Relaxed structures: R-3 CaSnF6(01-12) on C2/m MnPS3(001)

2 cells of CaSnF6(01-12) on 2 of MnPS3(001), with [01-1-1] along [1-10]; the film is strained by +2.4% and +0.8% in the plane and −0.1% along its normal. The learned potential PET-MAD placed the film on the substrate, for up to three pairs of terminations. DFT then relaxed up to 6 Å on each side of the interface, with the rest of the substrate held and the rest of the film rigid, and the same atoms of each slab alone.

The interface (10 Ca, 60 F, 12 Mn, 12 P, 36 S and 10 Sn atoms), relaxed in r2SCAN+rVV10:
140
Lattice="3.0137 -5.2192 0 9.0411 5.2192 0 0 0 51.2" pbc="T T F"
S 3.032 -3.523 6.871
S 6.046 -1.696 6.871
S 3.108 0 6.879
S 9.135 0 6.879
S 6.046 1.696 6.871
S 9.059 3.523 6.871
P 5.069 0 7.391
P 11.096 0 7.391
Mn 5.066 -3.475 8.488
Mn 2.052 -1.744 8.488
Mn 8.08 -1.744 8.488
Mn 8.08 1.744 8.488
P 5.063 0 9.585
P 11.091 0 9.585
S 4.086 -1.696 10.105
S 0.997 0 10.097
S 7.024 0 10.097
S 4.086 1.696 10.105
S 10.114 1.696 10.105
S 7.1 3.523 10.105
S 5.019 -3.523 13.367
S 2.006 -1.696 13.367
S 8.033 -1.696 13.367
S 5.095 0 13.375
S 11.123 0 13.375
S 8.033 1.696 13.367
P 1.029 0 13.887
P 7.056 0 13.887
Mn 4.04 -1.744 14.985
Mn 4.04 1.744 14.985
Mn 10.067 1.744 14.985
Mn 7.054 3.475 14.985
P 1.023 0 16.082
P 7.051 0 16.082
S 3.06 -3.523 16.602
S 6.074 -1.696 16.602
S 2.985 0 16.594
S 9.012 0 16.594
S 6.074 1.696 16.602
S 9.088 3.523 16.602
S 3.994 -1.693 19.858
S 1.052 -0.002 19.871
S 7.077 -0.001 19.868
S 3.995 1.7 19.87
S 10.016 1.695 19.851
S 7.008 3.508 19.865
P 3.014 0.001 20.397
P 9.044 -0.006 20.376
Mn 3.011 -3.475 21.461
Mn 6.02 -1.741 21.474
Mn 6.026 1.736 21.491
Mn 9.04 3.472 21.481
P 3.011 -0.007 22.601
P 9.049 0 22.573
S 5.039 -3.515 23.096
S 2.024 -1.72 23.076
S 8.05 -1.689 23.106
S 4.984 -0.002 23.091
S 11.013 0.009 23.086
S 8.067 1.685 23.117
F 7.089 3.275 25.441
F 2.94 -0.189 25.461
F 9.903 2.346 26.29
F 4.508 2.106 26.406
F 8.969 4.94 26.61
F 5.417 -0.572 26.651
Ca 7.609 -0.965 27.019
Sn 8.22 3.149 27
Ca 2.935 -3.329 27.097
Sn 3.741 0.42 27.098
F 7.636 1.267 27.291
F 5.119 -3.727 27.498
F 3.028 -1.252 27.917
F 9.67 -1.208 27.887
F 9.072 3.093 28.783
F 4.494 0.792 28.878
F 2.468 -4.106 29.116
F 7.006 -1.485 29.104
F 1.836 0.225 30.34
F 4.101 -2.263 30.392
F 8.6 0.355 30.374
F 6.359 2.809 30.392
Sn 3.265 -3.969 30.917
Sn 7.785 -1.359 30.917
Ca 4.017 -0.051 30.918
Ca 8.538 2.558 30.918
F 6.197 -0.334 31.501
F 3.94 2.154 31.485
F 10.717 2.276 31.501
F 8.46 4.763 31.485
F 4.101 -3.836 32.706
F 8.621 -1.226 32.706
F 3.527 -0.784 32.987
F 8.047 1.825 32.987
F 5.952 -1.669 34.191
F 10.472 0.941 34.191
F 5.186 1.062 34.206
F 9.706 3.671 34.206
Ca 3.606 -4.559 34.777
Ca 8.127 -1.949 34.777
Sn 4.361 -0.647 34.777
Sn 8.881 1.962 34.777
F 3.529 -2.354 35.344
F 8.049 0.256 35.344
F 2.772 0.378 35.361
F 7.293 2.987 35.361
F 5.196 -0.514 36.566
F 9.717 2.095 36.566
F 0.102 -0.072 36.847
F 4.623 2.537 36.847
F 4.775 -3.446 38.066
F 2.527 -0.957 38.05
F 9.295 -0.836 38.066
F 7.048 1.652 38.05
Ca 4.702 -1.238 38.637
Sn 0.936 0.064 38.636
Ca 9.223 1.372 38.637
Sn 5.457 2.674 38.636
F 6.879 -1.524 39.212
F 4.649 0.962 39.199
F 11.399 1.086 39.212
F 9.17 3.571 39.199
F 1.753 0.23 40.428
F 6.273 2.84 40.428
F 4.214 -1.884 40.755
F 8.735 0.725 40.755
F 6.565 -2.742 41.969
F 11.085 -0.132 41.969
F 5.665 0.047 41.985
F 10.185 2.657 41.985
Ca 1.186 -0.388 42.461
Ca 5.707 2.222 42.461
Sn 4.962 -1.719 42.589
Sn 9.482 0.89 42.589
F 4.156 -3.47 43.064
F 8.677 -0.861 43.064
F 3.286 -0.767 43.118
F 7.807 1.843 43.118
F 5.794 -1.473 44.298
F 10.314 1.137 44.298

The slab of C2/m MnPS3(001) alone (12 Mn, 12 P and 36 S atoms), relaxed in r2SCAN+rVV10:
60
Lattice="3.0137 -5.2192 0 9.0411 5.2192 0 0 0 30.24" pbc="T T F"
S 3.032 -3.523 7.006
S 6.046 -1.696 7.006
S 3.108 0 7.014
S 9.135 0 7.014
S 6.046 1.696 7.006
S 9.059 3.523 7.006
P 5.069 0 7.526
P 11.096 0 7.526
Mn 5.066 -3.475 8.623
Mn 2.052 -1.744 8.623
Mn 8.08 -1.744 8.623
Mn 8.08 1.744 8.623
P 5.063 0 9.72
P 11.091 0 9.72
S 4.086 -1.696 10.24
S 0.997 0 10.232
S 7.024 0 10.232
S 4.086 1.696 10.24
S 10.114 1.696 10.24
S 7.1 3.523 10.24
S 5.019 -3.523 13.503
S 2.006 -1.696 13.503
S 8.033 -1.696 13.503
S 5.095 0 13.511
S 11.123 0 13.511
S 8.033 1.696 13.503
P 1.029 0 14.023
P 7.056 0 14.023
Mn 4.04 -1.744 15.12
Mn 4.04 1.744 15.12
Mn 10.067 1.744 15.12
Mn 7.054 3.475 15.12
P 1.023 0 16.217
P 7.051 0 16.217
S 3.06 -3.523 16.737
S 6.074 -1.696 16.737
S 2.985 0 16.729
S 9.012 0 16.729
S 6.074 1.696 16.737
S 9.088 3.523 16.737
S 3.995 -1.7 19.996
S 1.05 0 20.006
S 7.077 0 20.006
S 3.995 1.7 19.996
S 10.023 1.7 19.996
S 7.009 3.519 19.996
P 3.016 0 20.516
P 9.043 0 20.516
Mn 3.013 -3.476 21.617
Mn 6.026 -1.744 21.617
Mn 6.026 1.744 21.617
Mn 9.04 3.475 21.617
P 3.014 0 22.713
P 9.041 0 22.713
S 5.047 -3.521 23.236
S 2.033 -1.698 23.236
S 8.06 -1.698 23.236
S 4.975 0 23.233
S 11.003 0 23.233
S 8.06 1.698 23.236

The strained slab of R-3 CaSnF6(01-12) alone (10 Ca, 60 F and 10 Sn atoms), relaxed in r2SCAN+rVV10:
80
Lattice="3.0137 -5.2192 0 9.0411 5.2192 0 0 0 33.6" pbc="T T F"
F 2.963 0.221 7.28
F 7.483 2.831 7.28
F 5.445 -0.522 8.475
F 9.965 2.088 8.475
F 4.591 2.185 8.541
F 9.112 4.795 8.541
Sn 3.775 0.438 8.996
Sn 8.296 3.047 8.996
Ca 3.029 -3.501 9.114
Ca 7.549 -0.891 9.114
F 5.185 -3.763 9.61
F 3.059 -1.326 9.584
F 9.706 -1.154 9.61
F 7.58 1.283 9.584
F 4.513 0.589 10.829
F 9.034 3.198 10.829
F 2.465 -4.13 11.147
F 6.985 -1.521 11.147
F 4.082 -2.258 12.385
F 1.844 0.226 12.37
F 8.602 0.352 12.385
F 6.364 2.836 12.37
Sn 3.27 -3.967 12.938
Sn 7.791 -1.358 12.938
Ca 4.023 -0.05 12.939
Ca 8.543 2.56 12.939
F 6.202 -0.333 13.522
F 3.945 2.155 13.506
F 10.723 2.277 13.522
F 8.466 4.765 13.506
F 4.106 -3.834 14.727
F 8.626 -1.225 14.727
F 3.532 -0.783 15.008
F 8.053 1.827 15.008
F 5.957 -1.667 16.212
F 10.478 0.942 16.212
F 5.191 1.063 16.228
F 9.712 3.673 16.228
Ca 3.612 -4.558 16.799
Ca 8.132 -1.948 16.799
Sn 4.366 -0.646 16.798
Sn 8.887 1.964 16.798
F 3.534 -2.353 17.366
F 8.055 0.257 17.366
F 2.777 0.379 17.382
F 7.298 2.989 17.382
F 5.202 -0.513 18.587
F 9.722 2.097 18.587
F 0.108 -0.071 18.868
F 4.628 2.539 18.868
F 4.78 -3.444 20.087
F 2.532 -0.956 20.072
F 9.301 -0.835 20.087
F 7.053 1.654 20.072
Ca 4.708 -1.236 20.658
Sn 0.942 0.066 20.658
Ca 9.228 1.373 20.658
Sn 5.462 2.675 20.658
F 6.884 -1.522 21.233
F 4.654 0.963 21.221
F 11.405 1.087 21.233
F 9.175 3.573 21.221
F 1.758 0.232 22.449
F 6.278 2.841 22.449
F 4.22 -1.883 22.776
F 8.74 0.727 22.776
F 6.57 -2.741 23.99
F 11.091 -0.131 23.99
F 5.67 0.048 24.006
F 10.19 2.658 24.006
Ca 1.192 -0.387 24.482
Ca 5.712 2.223 24.482
Sn 4.967 -1.718 24.61
Sn 9.487 0.892 24.61
F 4.161 -3.469 25.086
F 8.682 -0.859 25.086
F 3.292 -0.766 25.139
F 7.812 1.844 25.139
F 5.799 -1.471 26.32
F 10.319 1.138 26.32
